Relaxed structures: amorphous SiO2/HfO2 with an oxide layer of 50% Nb and 50% Sr

Each slab has the added oxide between SiO2 below and HfO2 above. Learned potentials melted, quenched and relaxed it. DFT then relaxed only its middle, for up to 12 steps.

A slab (Hf24Nb4O110Si24Sr4), relaxed in r2SCAN:
166
Lattice="10.5 0 0 0 10.5 0 0 0 30" pbc="T T F"
O 6.931 1.698 5.434
O 6.355 4.455 5.664
O 7.755 9.486 5.659
O 8.863 3.273 5.783
O 6.727 7.056 5.934
O 9.401 7.14 6.021
Si 7.271 3.165 6.078
Si 6.895 0.259 6.236
O 5.298 10.439 6.238
O 0.881 2.665 6.271
O 4.234 6.1 6.348
Si 8.002 7.991 6.32
Si 5.842 5.8 6.479
O 1.516 6.285 6.487
O 3.029 1.208 6.856
Si 10.006 3.238 6.92
O 3.01 3.944 6.879
Si 10.464 6.344 7.027
Si 2.876 5.554 7.072
Si 2.219 2.569 7.19
Si 4.367 0.51 7.442
O 10.113 4.796 7.366
O 7.133 3.147 7.691
O 7.339 0.576 7.795
O 8.03 8.326 7.905
O 6.109 5.636 8.066
O 9.803 2.257 8.239
O 5.075 1.674 8.344
O 4.183 9.731 8.404
O 10.271 7.116 8.451
Si 6.678 1.872 8.561
O 2.779 5.827 8.672
O 1.797 2.549 8.77
Si 8.895 7.682 9.11
Si 0.297 2.595 9.509
Si 6.829 5.65 9.535
O 8.288 6.28 9.511
O 2.351 8.175 9.53
Si 3.454 9.32 9.783
Si 2.375 6.634 9.991
O 7.091 1.634 10.073
O 10.058 3.878 10.225
O 7.227 4.239 10.248
O 9.06 8.823 10.187
O 2.572 0.009 10.433
O 6.108 6.597 10.615
O 0.461 1.531 10.725
O 4.595 8.765 10.794
O 3.654 6.311 10.946
O 1.139 6.315 10.996
Si 8.659 4.081 11.106
Si 1.324 0.341 11.397
Si 4.882 7.275 11.372
Si 7.394 1.51 11.685
Si 9.164 9.331 11.714
O 8.196 0.093 11.947
O 8.544 2.678 11.915
O 0.263 9.723 11.873
O 8.736 5.287 12.176
O 2.142 4.273 12.322
O 6.091 1.775 12.527
Si 1.632 5.768 12.485
O 8.768 8.064 12.639
O 2.059 0.898 12.766
Sr 4.318 3.282 12.798
O 5.033 7.224 12.979
O 2.462 6.964 13.207
O 0.382 5.687 13.616
O 3.697 9.309 13.573
Sr 0.598 2.905 13.75
Nb 9.152 6.496 13.713
Si 3.745 7.684 13.947
Si 2.811 0.07 14.018
O 3.774 1.308 14.602
O 8.981 2.849 14.756
O 2.92 3.821 14.862
O 8.201 5.495 14.995
O 1.662 10.036 14.992
O 9.572 7.743 15.095
O 3.753 7.266 15.455
O 8.465 0.085 15.632
Si 3.092 2.464 15.671
O 1.643 1.805 15.962
Nb 8.705 3.932 16.103
Sr 2.094 5.754 16.306
Nb 8.974 9.092 16.386
Sr 5.94 0.702 16.504
O 0.043 3.966 16.693
Nb 1.825 0.006 16.925
O 4.053 2.556 16.93
O 7.273 3.011 16.881
O 7.328 8.422 16.886
O 3.559 10.123 16.898
O 0.43 9.089 17.029
O 1.611 1.454 18.435
O 2.176 4.178 18.534
O 8.901 4.407 18.52
O 8.993 9.626 18.513
O 2.059 7.012 18.584
O 5.563 9.601 18.637
O 9.085 1.894 18.694
Hf 0.251 3.202 18.724
O 5.576 4.324 18.688
O 9.111 7.138 18.703
O 5.667 1.767 18.762
O 5.5 7.11 18.754
O 2.056 9.511 18.806
Hf 3.965 3.158 18.917
Hf 7.302 3.148 19.002
Hf 3.862 8.424 19.036
Hf 7.242 8.355 18.959
Hf 0.273 8.373 19.065
Hf 5.593 0.431 20.24
Hf 9.046 0.537 20.178
O 0.293 4.598 20.208
Hf 2.075 5.682 20.155
Hf 5.565 5.724 20.214
Hf 9.03 5.729 20.163
Hf 1.983 0.511 20.253
O 3.809 4.627 20.433
O 7.337 9.836 20.417
O 3.681 1.887 20.524
O 7.316 4.6 20.483
O 0.22 9.836 20.455
O 3.828 9.85 20.472
O 0.352 1.909 20.628
O 7.317 7.11 20.63
O 3.745 7.164 20.639
O 7.346 1.867 20.674
O 0.355 7.086 20.66
O 2.052 0.743 22.322
O 5.554 0.743 22.321
O 9.05 0.737 22.319
O 2.046 5.991 22.32
O 5.552 5.994 22.317
O 9.055 5.987 22.317
O 2.052 3.268 22.51
O 5.551 3.269 22.508
O 9.052 3.263 22.514
O 2.052 8.518 22.511
O 5.551 8.52 22.509
O 9.053 8.514 22.51
Hf 0.302 2.149 22.802
Hf 7.3 2.15 22.804
Hf 3.801 2.152 22.803
Hf 0.301 7.398 22.803
Hf 3.8 7.404 22.8
Hf 7.301 7.401 22.798
Hf 2.051 4.735 23.901
Hf 5.552 4.737 23.899
Hf 9.052 4.735 23.902
Hf 2.052 9.985 23.903
Hf 5.553 9.986 23.902
Hf 9.052 9.983 23.902
O 0.299 0.775 24.274
O 3.802 0.777 24.273
O 7.302 0.777 24.278
O 0.303 3.584 24.328
O 3.802 3.587 24.328
O 7.299 3.587 24.328
O 0.299 6.025 24.278
O 3.8 6.027 24.27
O 7.301 6.028 24.27
O 0.302 8.834 24.33
O 3.803 8.835 24.329
O 7.301 8.835 24.325

A slab (Hf24Nb4O110Si24Sr4), relaxed in r2SCAN:
166
Lattice="10.5 0 0 0 10.5 0 0 0 30" pbc="T T F"
O 0.493 5.216 5.379
O 2.573 7.153 5.566
O 10.473 7.84 5.821
O 10.097 2.412 5.982
Si 1.056 6.641 6.004
O 5.292 7.533 6.086
O 3.752 9.564 6.119
O 7.954 8.522 6.232
Si 0.107 3.94 6.371
O 7.368 5.939 6.446
Si 3.743 7.962 6.419
O 5.491 1.182 6.585
Si 6.806 7.455 6.702
O 10.063 10.273 6.709
Si 9.496 8.738 6.774
O 2.925 1.389 6.857
Si 4.159 0.345 7.011
O 8.011 1.134 7.118
Si 9.605 1.288 7.09
O 1.523 3.655 7.075
O 6.892 3.44 7.239
O 9.396 4.462 7.308
Si 6.64 1.864 7.516
Si 7.82 4.749 7.472
O 1.114 6.364 7.596
Si 2.595 2.684 7.748
O 3.295 7.754 7.983
O 3.906 3.559 8.067
O 6.683 7.696 8.314
O 9.544 8.254 8.335
O 5.128 5.672 8.535
O 4.412 10.347 8.547
O 10.08 1.79 8.584
Si 2.109 6.927 8.728
O 7.615 5.301 8.99
O 6.284 1.548 9.081
O 2.072 2.208 9.184
Si 4.027 4.717 9.188
Si 6.416 6.373 9.198
O 2.672 5.542 9.403
Si 5.405 0.353 9.705
Si 0.586 2.025 9.837
O 1.488 7.691 10.001
Sr 8.799 8.811 10.323
O 6.566 9.9 10.472
O 0.063 3.348 10.631
O 5.918 6.974 10.551
O 4.564 4.342 10.723
O 0.605 0.675 10.796
O 4.584 0.465 11.119
O 0.134 5.989 11.604
Si 1.192 7.311 11.56
Si 10.493 4.339 11.937
O 0.309 8.761 11.934
Si 5.758 10.126 11.944
Si 6.311 7.284 12.066
O 7.868 7.392 12.138
Si 0.812 10.322 12.184
Si 5.017 4.603 12.282
O 6.411 3.804 12.548
O 5.456 8.63 12.506
O 2.301 7.14 12.629
O 9.035 4.219 12.698
O 5.442 6.125 12.797
O 2.338 10.276 12.754
O 1.177 3.878 12.899
O 6.429 0.511 13.05
O 10.403 0.589 13.288
O 3.869 4.315 13.357
Si 7.667 4.005 13.606
O 3.943 1.741 13.8
Sr 9.401 6.806 13.908
Si 3.08 0.387 14.077
Hf 2.484 3.252 14.257
Sr 3.92 7.362 14.314
O 8.649 8.955 14.299
O 7.537 2.683 14.548
O 7.582 5.298 14.586
Si 0.162 1.123 14.816
Hf 6.03 1.441 14.761
O 4.037 9.879 14.847
O 1.838 1.071 14.929
O 10.489 2.704 15.052
O 0.066 5.246 15.56
O 6.833 10.432 15.83
O 9.864 0.285 15.898
Nb 8.533 9.371 16.035
O 2.671 3.823 16.054
O 2.488 6.791 16.135
O 10.347 7.96 16.085
O 5.484 4.684 16.296
O 4.834 1.665 16.442
O 7.707 7.399 16.446
Nb 7.039 5.585 16.639
O 4.934 7.951 16.571
Nb 10.078 3.715 16.758
Nb 0.784 6.589 16.772
Hf 4.9 9.95 16.899
O 8.242 4.134 17.058
Hf 4.109 3.544 17.5
O 0.204 2.326 17.762
O 3.252 9.487 17.842
Hf 3.563 7.394 17.936
O 8.867 9.265 17.972
O 0.284 4.938 18.069
O 4.057 5.473 18.393
O 6.139 9.604 18.439
O 6.641 6.138 18.463
O 1.515 7.187 18.486
O 2.668 2.998 18.808
Hf 7.696 7.917 18.869
O 5.356 2.914 19.093
Sr 1.526 9.942 19.487
O 9.192 6.87 19.55
O 9.011 2.863 19.728
Hf 0.497 2.983 19.745
O 4.357 7.78 19.799
O 3.937 0.573 20.177
Hf 7.124 2.775 20.151
Hf 5.136 5.832 20.223
Hf 0.454 6.462 20.205
Hf 5.354 9.736 20.284
Hf 3.611 2.553 20.502
O 6.673 0.924 20.727
O 1.541 1.556 20.65
O 1.151 4.607 20.677
O 6.817 8.175 20.66
O 6.742 4.624 20.771
O 1.372 8.032 20.816
O 3.924 4.51 20.88
O 0.117 2.808 22.364
O 5.365 2.814 22.374
O 0.114 6.307 22.365
O 5.364 6.31 22.375
O 0.116 9.807 22.368
O 5.365 9.81 22.372
O 2.646 2.805 22.568
O 7.895 2.806 22.56
O 2.645 6.308 22.57
O 7.892 6.304 22.566
O 2.645 9.806 22.572
O 7.895 9.806 22.558
Hf 6.78 1.056 22.85
Hf 1.533 4.556 22.85
Hf 1.532 1.056 22.854
Hf 6.778 4.554 22.857
Hf 1.531 8.056 22.853
Hf 6.78 8.056 22.852
Hf 9.368 2.804 23.949
Hf 4.117 2.806 23.961
Hf 4.117 6.306 23.962
Hf 9.369 6.303 23.951
Hf 4.119 9.806 23.96
Hf 9.366 9.804 23.95
O 0.163 1.059 24.324
O 5.415 1.06 24.326
O 0.164 4.554 24.321
O 5.415 4.557 24.336
O 0.164 8.053 24.324
O 5.417 8.059 24.331
O 2.972 1.056 24.385
O 8.222 1.054 24.373
O 2.972 4.557 24.381
O 8.223 4.552 24.379
O 2.973 8.057 24.384
O 8.223 8.057 24.374

A slab (Hf24Nb4O110Si24Sr4), relaxed in r2SCAN:
166
Lattice="10.5 0 0 0 10.5 0 0 0 29" pbc="T T F"
O 1.396 0.926 5.02
O 4.021 1.155 5.062
O 2.792 8.955 5.067
O 6.609 2.054 5.216
O 0.823 3.657 5.326
Si 2.76 0.124 5.481
O 9.337 1.757 5.468
O 4.261 6.503 5.517
O 4.731 3.863 5.59
Si 0.438 2.083 5.71
Si 5.057 2.26 5.748
O 1.676 6.366 5.915
Si 2.963 7.455 5.898
O 9.622 5.495 6.127
Si 7.914 2.068 6.221
Si 0.707 5.04 6.264
Si 5.08 5.308 6.316
O 6.716 5.609 6.328
O 8.079 3.522 6.925
Si 8.201 5.135 6.897
O 2.84 0.066 7.1
O 0.707 1.94 7.292
O 7.493 1.018 7.411
O 5.08 1.998 7.361
O 3.342 8.028 7.375
O 5.368 9.921 7.674
O 1.086 4.467 7.776
O 4.499 5.243 7.845
Si 3.788 9.513 7.868
Si 6.01 0.874 8.09
O 8.447 5.785 8.354
Si 0.792 3.009 8.495
O 9.859 2.948 9.319
O 9.919 7.837 9.334
Si 4.375 5.747 9.371
O 3.503 9.682 9.445
O 1.832 2.276 9.505
O 5.895 1.162 9.645
Si 9.194 6.428 9.676
O 0.775 10.218 9.728
O 4.189 7.298 9.755
O 3.123 4.987 10.055
O 5.758 5.411 10.156
Si 0.3 8.789 10.399
Si 1.492 0.992 10.519
O 10.347 5.58 10.493
Si 3.298 8.458 10.469
O 1.766 8.032 10.648
O 8.183 1.343 10.8
Si 9.461 2.311 10.775
O 8.04 6.458 10.822
Si 6.625 1.051 11.059
O 0.189 1.509 11.424
Si 6.607 6.046 11.379
O 2.635 0.742 11.564
Si 2.831 4.769 11.62
O 6.407 10.035 11.604
O 9.975 8.884 11.734
O 9.227 3.585 11.768
O 1.418 3.995 11.815
Si 10.42 4.676 11.831
O 4.01 8.75 11.923
O 6.063 2.187 12.054
O 3.99 3.793 12.196
O 6.148 7.379 12.205
Si 5.565 8.891 12.382
O 6.495 4.862 12.507
O 2.76 6.131 12.503
Si 5.521 3.554 12.719
O 10.351 5.352 13.307
Sr 2.434 1.908 13.577
O 1.807 9.043 13.729
Nb 2.466 7.426 13.926
O 5.688 9.272 13.947
Sr 9.924 9.647 13.856
O 5.352 3.351 14.28
O 0.123 1.576 14.585
Si 0.56 5.066 14.754
O 4.023 7.515 14.812
O 1.771 4.066 14.902
O 4.326 1.097 15.153
O 1.092 6.63 15.172
Sr 6.306 6.55 15.39
O 8.852 7.642 15.392
O 7.979 2.18 15.572
Nb 4.751 9.773 15.588
Hf 5.958 2.361 15.891
O 9.896 4.972 15.909
Nb 9.681 1.669 16.11
O 2.993 9.514 16.306
O 6.228 0.329 16.448
O 9.666 10.342 16.395
O 6.363 4.361 16.451
Nb 9.879 6.876 16.624
O 5.56 8.507 16.826
Sr 2.692 4.121 17.278
O 0.181 2.713 17.489
O 0.432 8.132 17.619
O 4.9 2.665 17.721
O 8.592 6.087 17.905
O 0.836 5.582 18.083
O 4.537 5.632 18.119
O 8.081 8.548 18.145
Hf 2.663 9.698 18.228
Hf 6.44 9.782 18.25
O 1.005 0.278 18.266
O 8.111 0.651 18.265
O 4.441 0.051 18.366
O 7.947 3.441 18.386
Hf 6.053 4.271 18.404
Hf 9.74 4.296 18.484
Hf 9.688 9.738 18.479
O 2.788 7.993 19.207
O 2.685 2.744 19.334
Hf 4.431 1.659 19.639
O 6.068 8.118 19.573
Hf 1.021 1.705 19.732
Hf 1.016 6.839 19.66
Hf 4.468 6.815 19.686
Hf 8.012 7.131 19.68
Hf 7.934 1.908 19.799
O 9.848 8.154 19.91
O 6.062 2.887 19.978
O 9.882 2.933 19.978
O 6.388 5.64 20.045
O 6.319 0.38 20.106
O 2.705 0.328 20.188
O 9.748 0.387 20.188
O 9.725 5.605 20.152
O 2.706 5.714 20.225
O 0.999 1.519 21.807
O 4.509 1.519 21.809
O 7.999 1.52 21.81
O 1.004 6.771 21.807
O 4.507 6.768 21.808
O 8.001 6.77 21.808
O 1.004 4.239 21.996
O 4.506 4.238 21.998
O 8.008 4.24 22
O 0.999 9.491 22.011
O 4.503 9.49 22.008
O 7.998 9.489 22.009
Hf 2.751 0.101 22.292
Hf 6.251 0.106 22.297
Hf 9.748 0.103 22.294
Hf 2.755 5.354 22.285
Hf 6.256 5.356 22.285
Hf 9.755 5.354 22.287
Hf 1.002 2.767 23.39
Hf 4.503 2.767 23.392
Hf 8.004 2.768 23.394
Hf 1 8.013 23.397
Hf 4.502 8.014 23.397
Hf 7.998 8.014 23.398
O 2.752 1.468 23.764
O 6.252 1.471 23.773
O 9.749 1.468 23.766
O 2.752 3.909 23.81
O 6.254 3.914 23.811
O 9.756 3.912 23.816
O 2.751 6.714 23.763
O 6.253 6.716 23.767
O 9.752 6.716 23.765
O 2.751 9.157 23.819
O 6.249 9.161 23.826
O 9.747 9.158 23.821

A slab (Hf24Nb4O110Si24Sr4), relaxed in r2SCAN:
166
Lattice="10.5 0 0 0 10.5 0 0 0 30" pbc="T T F"
O 1.267 0.123 5.487
O 0.49 7.967 5.592
O 6.557 0.323 5.682
O 2.345 2.781 5.659
O 9.202 10.196 5.728
O 3.813 0.568 5.799
O 9.549 5.747 5.98
Si 2.338 1.19 6.117
O 1.743 5.409 6.145
O 5.148 8.707 6.088
Si 0.176 9.542 6.06
O 7.135 4.186 6.306
Si 5.132 10.328 6.345
O 4.388 4.452 6.373
Si 0.481 6.482 6.378
O 7.004 6.656 6.401
Si 2.765 4.144 6.515
Si 7.849 10.387 6.613
Si 8.097 5.47 6.681
Si 6.256 7.944 7.02
Si 5.749 4.013 7.196
O 7.51 8.94 7.284
O 1.971 1.234 7.701
O 5.652 2.505 7.75
O 0.181 9.492 7.674
O 7.8 0.941 7.874
O 5.297 0.058 7.97
O 0.517 6.892 7.952
O 2.685 3.723 8.085
O 8.501 5.274 8.256
O 5.387 7.601 8.35
Si 6.307 1.23 8.522
O 5.978 4.854 8.586
Si 0.326 8.301 8.742
Si 2.272 2.344 8.83
Si 5.551 6.284 9.362
O 9.479 8.484 9.647
O 1.639 8.447 9.716
O 3.473 1.687 9.752
Si 8.247 5.448 9.84
O 1.111 2.717 9.924
O 6.445 1.226 10.08
O 7.022 6.477 10.109
O 4.332 6.124 10.328
O 8.083 3.982 10.52
O 9.475 6.195 10.688
Si 9.321 7.764 11.088
Si 3.392 1.189 11.301
Si 1.842 8.839 11.252
O 2.591 10.247 11.399
Si 0.993 2.707 11.581
Si 6.391 0.947 11.651
O 0.175 8.578 11.831
O 4.825 1.206 12.02
O 2.542 2.338 12.061
Si 7.744 3.579 12.055
O 6.65 9.937 12.093
O 10.424 1.746 12.169
O 7.555 1.935 12.226
O 0.944 4.245 12.245
Sr 3.687 4.908 12.153
O 8.222 7.985 12.206
O 6.31 4.123 12.543
O 2.275 7.819 12.466
O 8.929 4.238 12.986
Si 7.245 8.878 13.183
O 0.071 6.452 13.31
Si 0.81 7.875 13.318
Si 10.389 4.826 13.374
O 6.039 7.954 13.814
Sr 9.421 1.041 14.155
O 4.607 5.631 14.196
O 7.985 9.617 14.368
O 0.631 8.913 14.451
Hf 6.064 3.846 14.583
O 4.449 2.677 14.709
Si 5.625 6.708 14.795
O 7.592 2.597 14.887
O 0.262 4.498 14.913
O 6.939 5.735 15.083
O 5.3 7.219 16.331
O 10.145 2.218 16.412
O 5.921 1.177 16.539
Nb 4.264 2.166 16.538
Sr 6.656 9.393 16.532
O 6.001 3.745 16.674
Nb 10.361 3.956 16.762
Sr 0.495 8.844 16.843
Hf 7.625 2.265 16.909
O 3.162 0.702 16.977
O 3.131 3.656 16.987
O 2.311 7.431 17.02
O 8.554 4.301 17.05
Hf 6.825 5.646 17.242
O 8.034 7.35 17.244
O 8.43 0.456 17.345
Hf 3.808 7.242 18.127
O 0.696 4.492 18.346
O 5.12 5.611 18.354
O 4.332 9.272 18.553
O 4.413 2.148 18.683
O 1.716 9.624 18.807
O 7.052 2.002 18.881
Nb 3.193 0.364 18.997
O 1.932 2.001 18.994
Hf 3.002 3.795 18.96
O 7.021 9.3 19.006
O 9.553 9.323 18.986
O 9.538 2.149 19.201
O 7.489 5.725 19.16
O 2.695 5.82 19.22
Hf 8.28 7.635 19.205
Nb 8.463 0.544 19.368
O 10.112 7.104 19.847
O 4.692 7.375 20.228
Hf 1.054 5.841 20.32
Hf 5.769 2.292 20.398
O 4.495 3.977 20.405
Hf 5.843 5.594 20.385
Hf 5.604 9.135 20.415
Hf 0.58 9.172 20.413
O 4.498 0.427 20.481
Hf 0.571 2.005 20.459
O 9.826 0.34 20.831
O 1.583 3.877 20.82
O 1.873 0.382 20.897
O 7.121 0.517 20.893
O 7.132 7.537 20.931
O 6.963 3.88 20.965
O 1.825 7.579 20.965
O 5.886 5.697 22.543
O 0.643 2.197 22.553
O 5.889 2.203 22.558
O 0.634 5.701 22.556
O 0.636 9.191 22.558
O 5.889 9.192 22.551
O 8.416 2.199 22.746
O 3.16 5.696 22.745
O 3.164 9.195 22.746
O 3.167 2.195 22.752
O 8.414 5.699 22.755
O 8.415 9.2 22.759
Hf 2.052 0.445 23.037
Hf 7.303 0.449 23.042
Hf 2.051 3.946 23.036
Hf 7.3 3.949 23.036
Hf 2.046 7.446 23.04
Hf 7.302 7.448 23.037
Hf 4.635 2.196 24.141
Hf 9.886 2.199 24.135
Hf 4.637 5.696 24.128
Hf 9.885 5.698 24.144
Hf 4.635 9.193 24.134
Hf 9.887 9.197 24.145
O 0.68 0.448 24.508
O 5.928 0.446 24.509
O 0.68 3.949 24.508
O 5.929 3.953 24.509
O 0.679 7.448 24.518
O 5.928 7.443 24.504
O 3.489 0.444 24.564
O 8.74 0.455 24.57
O 3.489 3.947 24.562
O 8.738 3.946 24.565
O 3.488 7.446 24.561
O 8.737 7.449 24.57

A slab (Hf24Nb4O110Si24Sr4), relaxed in r2SCAN:
166
Lattice="10.5 0 0 0 10.5 0 0 0 30" pbc="T T F"
O 7.506 3.908 5.402
O 5.923 6.235 5.591
O 10.264 2.8 5.679
Si 8.931 3.667 6.188
O 4.933 3.802 6.235
Si 6.281 4.722 6.163
O 3.517 6.931 6.22
O 5.306 8.948 6.233
O 1.143 0.468 6.309
O 2.437 2.69 6.316
O 4.754 1.205 6.527
O 9.44 5.187 6.498
Si 5.055 7.336 6.457
Si 0.943 2.064 6.594
O 1.452 8.335 6.715
Si 3.985 2.627 6.864
O 1.377 5.684 7.04
Si 2.263 7.018 7.223
Si 4.836 10.209 7.192
Si 1.723 9.815 7.294
O 8.547 2.899 7.571
O 3.308 9.922 7.619
O 6.855 5.044 7.652
Si 10.419 5.594 7.719
O 5.298 7.05 8.044
O 0.447 2.175 8.164
O 3.798 2.827 8.468
O 10.167 6.987 8.495
O 5.816 10.239 8.498
Si 6.586 6.3 8.636
Si 9.658 3 8.749
O 7.691 7.498 8.701
O 1.031 9.946 8.716
O 2.628 7.058 8.804
O 10.247 4.505 8.901
Si 9.034 7.408 9.569
Si 5.17 10.492 9.978
Si 3.948 2.669 10.107
Si 1.998 9.732 10.101
O 3.638 9.899 10.118
O 9.145 2.519 10.194
O 6.348 5.902 10.178
O 5.108 1.562 10.328
O 9.006 8.851 10.332
Si 2.299 6.831 10.354
O 1.108 5.765 10.498
O 2.544 2.149 10.709
O 8.822 6.285 10.722
O 1.687 8.27 10.767
O 6.277 9.805 10.896
O 4.351 3.947 11.031
O 1.405 0.058 11.339
Si 7.704 9.207 11.341
O 3.481 6.359 11.362
Si 7.324 6.239 11.47
Si 9.487 2.762 11.766
Si 1.829 1.501 12.039
Si 0.763 5.175 11.964
O 7.26 7.802 12.028
O 9.901 4.318 12.096
Si 3.603 4.896 12.127
O 0.301 2.001 12.234
O 2.086 4.291 12.315
O 8.475 10.257 12.273
O 6.995 5.297 12.661
O 8.305 2.377 12.773
Sr 0.111 9.069 12.797
O 0.717 6.46 12.928
O 2.495 1.345 13.452
O 4.181 5.067 13.646
Nb 8.115 0.733 14.013
Sr 8.234 4.363 14.317
O 6.675 10.212 14.31
O 1.596 8.037 14.504
Si 0.897 6.506 14.638
O 9.611 10.489 14.64
O 9.766 6.283 14.825
O 1.894 5.207 14.889
Si 3.515 5.358 15.15
O 7.604 2.199 15.36
Sr 5.813 8.358 15.472
O 3.793 6.896 15.627
O 4.811 1.549 15.712
Sr 2.489 1.528 15.858
O 4.023 4.368 16.323
Nb 2.32 8.351 16.3
O 0.943 6.839 16.517
Nb 6.28 1.672 16.63
O 3.892 9.434 16.556
O 1.161 9.76 16.616
O 8.084 5.144 16.682
Hf 9.357 6.693 16.731
O 7.903 8.065 16.67
O 7.347 0.06 16.977
O 6.238 3.15 17.906
O 2.307 3.053 18.217
O 9.765 8.245 18.223
Nb 7.973 9.282 18.182
O 5.428 0.789 18.316
O 2.454 8.274 18.331
O 9.557 3.155 18.409
Hf 4.178 4.452 18.421
O 6.018 8.631 18.395
O 2.489 0.389 18.536
O 2.485 5.556 18.538
O 5.927 5.656 18.482
O 9.672 5.69 18.53
O 9.462 0.178 18.564
Hf 7.788 4.47 18.602
Hf 4.217 9.677 18.684
Hf 0.786 9.678 18.762
Hf 0.778 4.258 18.888
Hf 9.383 1.728 19.94
Hf 2.53 1.817 19.945
O 4.296 2.998 19.859
Hf 5.987 7.079 19.918
O 7.869 8.192 19.91
Hf 5.994 1.78 19.989
Hf 2.545 6.971 19.982
Hf 9.603 7.076 20.038
O 7.668 2.973 20.065
O 4.233 8.194 20.125
O 0.799 8.219 20.238
O 0.764 2.926 20.32
O 7.785 5.702 20.34
O 0.73 0.446 20.398
O 7.638 0.466 20.358
O 4.249 5.687 20.385
O 4.238 0.433 20.461
O 0.769 5.652 20.452
O 2.488 1.578 22.084
O 5.989 1.582 22.084
O 9.489 1.577 22.085
O 2.487 6.826 22.068
O 5.984 6.83 22.067
O 9.491 6.826 22.071
O 2.488 4.296 22.268
O 5.989 4.301 22.271
O 9.492 4.296 22.266
O 2.487 9.551 22.275
O 5.989 9.555 22.278
O 9.487 9.551 22.275
Hf 0.74 5.413 22.55
Hf 4.238 5.412 22.549
Hf 7.741 5.413 22.547
Hf 0.738 0.165 22.567
Hf 4.238 0.165 22.566
Hf 7.739 0.166 22.568
Hf 2.488 2.828 23.666
Hf 5.99 2.83 23.666
Hf 9.49 2.83 23.665
Hf 2.487 8.072 23.657
Hf 5.987 8.073 23.657
Hf 9.488 8.074 23.658
O 0.741 1.531 24.042
O 4.239 1.531 24.041
O 7.739 1.533 24.043
O 0.741 6.777 24.026
O 4.236 6.775 24.025
O 7.736 6.778 24.021
O 0.738 3.975 24.084
O 4.237 3.974 24.082
O 7.742 3.975 24.081
O 0.736 9.218 24.088
O 4.236 9.217 24.086
O 7.739 9.219 24.09
